Relaxed structures from a DFT study of the reaction HCOOH* → CHOH* + O* on Mo(110) precovered with 5.3 Cl per nm²

They can include metastable forms and reference structures, such as a clean host or a free molecule. Learned potentials proposed many of the starting structures, and made any amorphous part.

A slab (Cl6Mo64), relaxed in rev-vdW-DF2 with the first 32 atoms held:
70
Lattice="10.9074 0 0 -3.6358 10.2836 0 0 0 22.5" pbc="T T F"
Mo 0 0 6
Mo 2.727 0 6
Mo 5.454 0 6
Mo 8.181 0 6
Mo -0.909 2.571 6
Mo 1.818 2.571 6
Mo 4.545 2.571 6
Mo 7.272 2.571 6
Mo -1.818 5.142 6
Mo 0.909 5.142 6
Mo 3.636 5.142 6
Mo 6.363 5.142 6
Mo -2.727 7.713 6
Mo 0 7.713 6
Mo 2.727 7.713 6
Mo 5.454 7.713 6
Mo 0.909 1.285 8.226
Mo 3.636 1.285 8.226
Mo 6.363 1.285 8.226
Mo 9.089 1.285 8.226
Mo 0 3.856 8.226
Mo 2.727 3.856 8.226
Mo 5.454 3.856 8.226
Mo 8.181 3.856 8.226
Mo -0.909 6.427 8.226
Mo 1.818 6.427 8.226
Mo 4.545 6.427 8.226
Mo 7.272 6.427 8.226
Mo -1.818 8.998 8.226
Mo 0.909 8.998 8.226
Mo 3.636 8.998 8.226
Mo 6.363 8.998 8.226
Mo 10.894 0.018 10.432
Mo -1.801 5.149 10.449
Mo 3.611 5.149 10.44
Mo 0.007 7.728 10.428
Mo 1.828 10.266 10.441
Mo 2.719 0.009 10.477
Mo 8.178 0.004 10.47
Mo 1.815 2.56 10.464
Mo 4.541 2.564 10.49
Mo 7.269 2.56 10.503
Mo 9.99 2.578 10.468
Mo 0.913 5.138 10.479
Mo 6.362 5.144 10.474
Mo -2.722 7.723 10.469
Mo 2.735 7.68 10.451
Mo 5.461 7.714 10.459
Mo 3.746 1.205 12.623
Mo 9.196 1.169 12.634
Mo 0.004 3.829 12.588
Mo 5.396 3.935 12.553
Mo -0.946 6.434 12.649
Mo 7.307 6.398 12.593
Mo 1.761 6.481 12.578
Mo 6.397 8.942 12.637
Mo -1.804 8.977 12.563
Mo 0.905 9.008 12.598
Mo 3.604 9.049 12.561
Mo 0.861 1.331 12.662
Mo 2.7 3.857 12.715
Mo 8.168 3.882 12.718
Mo 4.545 6.45 12.724
Mo 6.332 1.32 12.774
Cl 7.757 0.217 14.573
Cl 2.442 2.022 14.564
Cl 6.541 3.189 14.583
Cl -1.106 4.78 14.591
Cl 2.93 5.636 14.576
Cl 6.144 7.287 14.602
